Relaxed structures from a DFT study of cyclo[CH2CH2CH2CH2CH] adsorbed on Si-terminated C49-TiSi2(021) (axes a < c < b)

They can include metastable forms and reference structures, such as a clean host or a free molecule. Learned potentials proposed many of the starting structures, and made any amorphous part.

A slab (C5H9Si60Ti30), relaxed in rev-vdW-DF2 with the first 50 atoms held:
104
Lattice="11.7086 0 0 -1.6479 11.592 0 0 0 25" pbc="T T F"
Si 1.822 2.099 6
Si 10.859 4.418 6
Si 8.188 6.736 6
Si 5.517 9.055 6
Si 2.845 11.373 6
Si 8.806 2.053 6.371
Si 6.135 4.371 6.371
Si 3.464 6.689 6.371
Si 0.793 9.008 6.371
Si 9.83 11.326 6.371
Ti 7.108 0.096 7.026
Ti 4.437 2.414 7.026
Ti 1.766 4.732 7.026
Ti -0.906 7.051 7.026
Ti 8.132 9.369 7.026
Ti 11.299 2.226 7.299
Ti 8.627 4.544 7.299
Ti 5.956 6.863 7.299
Ti 3.285 9.181 7.299
Ti 0.614 11.499 7.299
Si 9.6 0.269 7.954
Si 6.929 2.587 7.954
Si 4.258 4.906 7.954
Si 1.586 7.224 7.954
Si -1.085 9.543 7.954
Si 4.876 0.222 8.325
Si 2.205 2.541 8.325
Si -0.466 4.859 8.325
Si 8.571 7.177 8.325
Si 5.9 9.496 8.325
Si 0.732 0.844 9.162
Si 9.77 3.162 9.162
Si 7.098 5.481 9.162
Si 4.427 7.799 9.162
Si 1.756 10.117 9.162
Si 7.717 0.797 9.533
Si 5.045 3.115 9.533
Si 2.374 5.434 9.533
Si -0.297 7.752 9.533
Si 8.74 10.07 9.533
Ti 3.347 1.158 10.188
Ti 0.676 3.477 10.188
Ti 9.713 5.795 10.188
Ti 7.042 8.114 10.188
Ti 4.371 10.432 10.188
Ti 10.209 0.97 10.46
Ti 7.538 3.289 10.46
Ti 4.866 5.607 10.46
Ti 2.195 7.926 10.46
Ti -0.476 10.244 10.46
Si 5.841 1.339 11.129
Si 3.175 3.653 11.13
Si 0.505 5.973 11.129
Si 9.544 8.299 11.137
Si 6.866 10.614 11.129
Si 1.148 1.317 11.512
Si 10.183 3.633 11.509
Si 7.483 5.924 11.487
Si 4.835 8.274 11.509
Si 2.166 10.596 11.512
Si 8.71 1.938 12.322
Si 6.032 4.253 12.335
Si 3.364 6.578 12.322
Si 0.698 8.897 12.325
Si 9.733 11.216 12.325
Si 3.923 1.822 12.802
Si 1.268 4.129 12.788
Si 10.305 6.457 12.831
Si 7.614 8.794 12.83
Si 4.933 11.11 12.788
Ti 11.251 2.165 13.329
Ti 8.582 4.471 13.327
Ti 5.89 6.808 13.328
Ti 3.232 9.125 13.329
Ti 0.564 11.442 13.34
Ti 6.454 2.047 13.61
Ti 3.789 4.36 13.61
Ti 1.12 6.672 13.605
Ti 10.164 9.012 13.613
Ti 7.471 11.322 13.605
Si -0.52 4.712 14.335
Si 8.401 6.983 14.28
Si 5.761 9.422 14.334
Si 4.788 0.131 14.365
Si 2.127 2.44 14.365
Si 8.881 2.147 14.637
Si 3.547 6.776 14.637
Si 0.894 9.093 14.639
Si 9.9 11.438 14.639
Si 6.223 4.472 14.653
H 9.849 8.623 15.654
C 9.105 7.787 15.882
H -0.863 6.533 16.425
H 7.609 9.339 16.401
C 9.876 6.85 16.835
C 8.087 8.448 16.832
H 9.279 5.936 16.995
H 7.286 7.721 17.059
H 9.389 9.753 17.971
C 10.012 7.657 18.147
C 8.922 8.761 18.085
H -0.693 8.104 18.218
H 9.891 7.005 19.023
H 8.303 8.8 18.992

A slab (C5H9Si60Ti30), relaxed in rev-vdW-DF2 with the first 50 atoms held:
104
Lattice="11.7086 0 0 -1.6479 11.592 0 0 0 25" pbc="T T F"
Si 1.822 2.099 6
Si 10.859 4.418 6
Si 8.188 6.736 6
Si 5.517 9.055 6
Si 2.845 11.373 6
Si 8.806 2.053 6.371
Si 6.135 4.371 6.371
Si 3.464 6.689 6.371
Si 0.793 9.008 6.371
Si 9.83 11.326 6.371
Ti 7.108 0.096 7.026
Ti 4.437 2.414 7.026
Ti 1.766 4.732 7.026
Ti -0.906 7.051 7.026
Ti 8.132 9.369 7.026
Ti 11.299 2.226 7.299
Ti 8.627 4.544 7.299
Ti 5.956 6.863 7.299
Ti 3.285 9.181 7.299
Ti 0.614 11.499 7.299
Si 9.6 0.269 7.954
Si 6.929 2.587 7.954
Si 4.258 4.906 7.954
Si 1.586 7.224 7.954
Si -1.085 9.543 7.954
Si 4.876 0.222 8.325
Si 2.205 2.541 8.325
Si -0.466 4.859 8.325
Si 8.571 7.177 8.325
Si 5.9 9.496 8.325
Si 0.732 0.844 9.162
Si 9.77 3.162 9.162
Si 7.098 5.481 9.162
Si 4.427 7.799 9.162
Si 1.756 10.117 9.162
Si 7.717 0.797 9.533
Si 5.045 3.115 9.533
Si 2.374 5.434 9.533
Si -0.297 7.752 9.533
Si 8.74 10.07 9.533
Ti 3.347 1.158 10.188
Ti 0.676 3.477 10.188
Ti 9.713 5.795 10.188
Ti 7.042 8.114 10.188
Ti 4.371 10.432 10.188
Ti 10.209 0.97 10.46
Ti 7.538 3.289 10.46
Ti 4.866 5.607 10.46
Ti 2.195 7.926 10.46
Ti -0.476 10.244 10.46
Si 5.841 1.339 11.13
Si 3.175 3.652 11.13
Si 0.505 5.973 11.129
Si 9.544 8.299 11.137
Si 6.866 10.614 11.129
Si 1.148 1.317 11.512
Si 10.183 3.633 11.509
Si 7.483 5.924 11.487
Si 4.835 8.274 11.509
Si 2.166 10.596 11.512
Si 8.71 1.938 12.322
Si 6.032 4.253 12.335
Si 3.364 6.578 12.322
Si 0.697 8.897 12.325
Si 9.733 11.216 12.325
Si 3.923 1.822 12.802
Si 1.268 4.129 12.788
Si 10.306 6.457 12.831
Si 7.613 8.793 12.831
Si 4.933 11.11 12.788
Ti 11.251 2.165 13.329
Ti 8.582 4.471 13.328
Ti 5.89 6.808 13.327
Ti 3.232 9.125 13.329
Ti 0.564 11.442 13.34
Ti 6.454 2.047 13.61
Ti 3.789 4.36 13.61
Ti 1.12 6.671 13.605
Ti 10.163 9.012 13.613
Ti 7.471 11.322 13.605
Si -0.52 4.712 14.334
Si 8.401 6.981 14.279
Si 5.762 9.422 14.334
Si 4.788 0.131 14.365
Si 2.127 2.44 14.365
Si 8.881 2.147 14.637
Si 3.547 6.776 14.637
Si 0.894 9.092 14.639
Si 9.9 11.438 14.639
Si 6.223 4.472 14.653
H 9.827 8.637 15.657
C 9.098 7.787 15.884
H -0.87 6.519 16.409
H 7.604 9.33 16.421
C 9.885 6.863 16.834
C 8.065 8.423 16.835
H 9.276 5.966 17.043
H 7.252 7.697 17.012
H -0.697 8.281 18.032
C 10.067 7.717 18.102
C 8.857 8.691 18.133
H 9.202 9.736 18.154
H 10.133 7.093 19.005
H 8.226 8.544 19.021

A slab (C5H9Si60Ti30), relaxed in rev-vdW-DF2 with the first 50 atoms held:
104
Lattice="11.7086 0 0 -1.6479 11.592 0 0 0 25" pbc="T T F"
Si 1.822 2.099 6
Si 10.859 4.418 6
Si 8.188 6.736 6
Si 5.517 9.055 6
Si 2.845 11.373 6
Si 8.806 2.053 6.371
Si 6.135 4.371 6.371
Si 3.464 6.689 6.371
Si 0.793 9.008 6.371
Si 9.83 11.326 6.371
Ti 7.108 0.096 7.026
Ti 4.437 2.414 7.026
Ti 1.766 4.732 7.026
Ti -0.906 7.051 7.026
Ti 8.132 9.369 7.026
Ti 11.299 2.226 7.299
Ti 8.627 4.544 7.299
Ti 5.956 6.863 7.299
Ti 3.285 9.181 7.299
Ti 0.614 11.499 7.299
Si 9.6 0.269 7.954
Si 6.929 2.587 7.954
Si 4.258 4.906 7.954
Si 1.586 7.224 7.954
Si -1.085 9.543 7.954
Si 4.876 0.222 8.325
Si 2.205 2.541 8.325
Si -0.466 4.859 8.325
Si 8.571 7.177 8.325
Si 5.9 9.496 8.325
Si 0.732 0.844 9.162
Si 9.77 3.162 9.162
Si 7.098 5.481 9.162
Si 4.427 7.799 9.162
Si 1.756 10.117 9.162
Si 7.717 0.797 9.533
Si 5.045 3.115 9.533
Si 2.374 5.434 9.533
Si -0.297 7.752 9.533
Si 8.74 10.07 9.533
Ti 3.347 1.158 10.188
Ti 0.676 3.477 10.188
Ti 9.713 5.795 10.188
Ti 7.042 8.114 10.188
Ti 4.371 10.432 10.188
Ti 10.209 0.97 10.46
Ti 7.538 3.289 10.46
Ti 4.866 5.607 10.46
Ti 2.195 7.926 10.46
Ti -0.476 10.244 10.46
Si 5.85 1.344 11.141
Si 3.172 3.658 11.13
Si 0.497 5.976 11.128
Si 9.541 8.289 11.128
Si 6.87 10.61 11.13
Si 1.141 1.318 11.508
Si 10.178 3.639 11.511
Si 7.513 5.952 11.511
Si 4.839 8.27 11.508
Si 2.141 10.562 11.488
Si 8.709 1.94 12.324
Si 6.038 4.258 12.325
Si 3.367 6.575 12.322
Si 0.69 8.889 12.331
Si 9.73 11.214 12.321
Si 3.919 1.838 12.836
Si 1.236 4.158 12.784
Si 10.288 6.457 12.802
Si 7.638 8.764 12.784
Si 4.963 11.093 12.836
Ti 11.245 2.17 13.326
Ti 8.576 4.486 13.341
Ti 5.908 6.801 13.326
Ti 3.239 9.111 13.328
Ti 0.55 11.444 13.329
Ti 6.468 2.055 13.627
Ti 3.775 4.368 13.605
Ti 1.111 6.683 13.609
Ti 10.155 8.996 13.609
Ti 7.488 11.307 13.605
Si 4.712 0.033 14.294
Si 2.059 2.469 14.326
Si 5.85 9.342 14.326
Si -0.555 4.766 14.365
Si 8.492 7.076 14.365
Si 8.912 2.135 14.637
Si 6.202 4.486 14.638
Si 3.538 6.786 14.637
Si 0.877 9.104 14.649
Si 9.915 11.413 14.637
H 6.177 1.685 15.669
C 5.436 0.859 15.902
H 3.578 2.023 16.327
H 5.153 10.738 16.341
C 4.363 1.449 16.84
C 4.493 11.455 16.848
H 3.031 9.859 17.082
H 1.295 11.407 17.071
H 6.775 0.445 17.542
H 4.866 2.147 17.534
C 3.821 0.224 17.598
C 3.334 10.782 17.605
H 3.488 0.493 18.61
H 3.634 10.489 18.621

A slab (C5H9Si60Ti30), relaxed in rev-vdW-DF2 with the first 50 atoms held:
104
Lattice="11.7086 0 0 -1.6479 11.592 0 0 0 25" pbc="T T F"
Si 1.822 2.099 6
Si 10.859 4.418 6
Si 8.188 6.736 6
Si 5.517 9.055 6
Si 2.845 11.373 6
Si 8.806 2.053 6.371
Si 6.135 4.371 6.371
Si 3.464 6.689 6.371
Si 0.793 9.008 6.371
Si 9.83 11.326 6.371
Ti 7.108 0.096 7.026
Ti 4.437 2.414 7.026
Ti 1.766 4.732 7.026
Ti -0.906 7.051 7.026
Ti 8.132 9.369 7.026
Ti 11.299 2.226 7.299
Ti 8.627 4.544 7.299
Ti 5.956 6.863 7.299
Ti 3.285 9.181 7.299
Ti 0.614 11.499 7.299
Si 9.6 0.269 7.954
Si 6.929 2.587 7.954
Si 4.258 4.906 7.954
Si 1.586 7.224 7.954
Si -1.085 9.543 7.954
Si 4.876 0.222 8.325
Si 2.205 2.541 8.325
Si -0.466 4.859 8.325
Si 8.571 7.177 8.325
Si 5.9 9.496 8.325
Si 0.732 0.844 9.162
Si 9.77 3.162 9.162
Si 7.098 5.481 9.162
Si 4.427 7.799 9.162
Si 1.756 10.117 9.162
Si 7.717 0.797 9.533
Si 5.045 3.115 9.533
Si 2.374 5.434 9.533
Si -0.297 7.752 9.533
Si 8.74 10.07 9.533
Ti 3.347 1.158 10.188
Ti 0.676 3.477 10.188
Ti 9.713 5.795 10.188
Ti 7.042 8.114 10.188
Ti 4.371 10.432 10.188
Ti 10.209 0.97 10.46
Ti 7.538 3.289 10.46
Ti 4.866 5.607 10.46
Ti 2.195 7.926 10.46
Ti -0.476 10.244 10.46
Si 5.843 1.34 11.13
Si 3.169 3.658 11.128
Si 0.504 5.97 11.128
Si 9.542 8.292 11.13
Si 6.873 10.617 11.141
Si 1.141 1.321 11.511
Si 10.185 3.634 11.511
Si 7.51 5.952 11.508
Si 4.812 8.243 11.488
Si 2.164 10.591 11.508
Si 8.709 1.94 12.325
Si 6.039 4.257 12.321
Si 3.361 6.571 12.331
Si 0.693 8.896 12.321
Si 9.732 11.214 12.325
Si 3.907 1.84 12.783
Si 1.25 4.139 12.802
Si 10.309 6.446 12.784
Si 7.634 8.775 12.837
Si 4.942 11.111 12.836
Ti 11.248 2.167 13.341
Ti 8.579 4.483 13.326
Ti 5.91 6.792 13.329
Ti 3.221 9.126 13.328
Ti 0.559 11.443 13.326
Ti 6.446 2.05 13.605
Ti 3.782 4.365 13.609
Ti 1.118 6.678 13.609
Ti 10.159 8.989 13.605
Ti 7.49 11.329 13.627
Si 4.73 0.152 14.326
Si 8.521 7.023 14.326
Si 5.735 9.307 14.294
Si 2.116 2.448 14.365
Si -0.546 4.758 14.366
Si 8.873 2.168 14.638
Si 6.209 4.467 14.637
Si 3.548 6.786 14.648
Si 0.878 9.094 14.637
Si 9.934 11.408 14.638
H 7.175 10.978 15.672
C 6.451 10.136 15.903
H 7.846 8.446 16.335
H 4.573 11.266 16.335
C 7.173 9.149 16.845
C 5.368 10.704 16.846
H 5.738 7.527 17.072
H 3.976 9.045 17.071
H 7.797 9.739 17.541
H 5.859 11.408 17.542
C 6.026 8.452 17.599
C 4.848 9.467 17.599
H 6.331 8.159 18.613
H 4.513 9.725 18.613
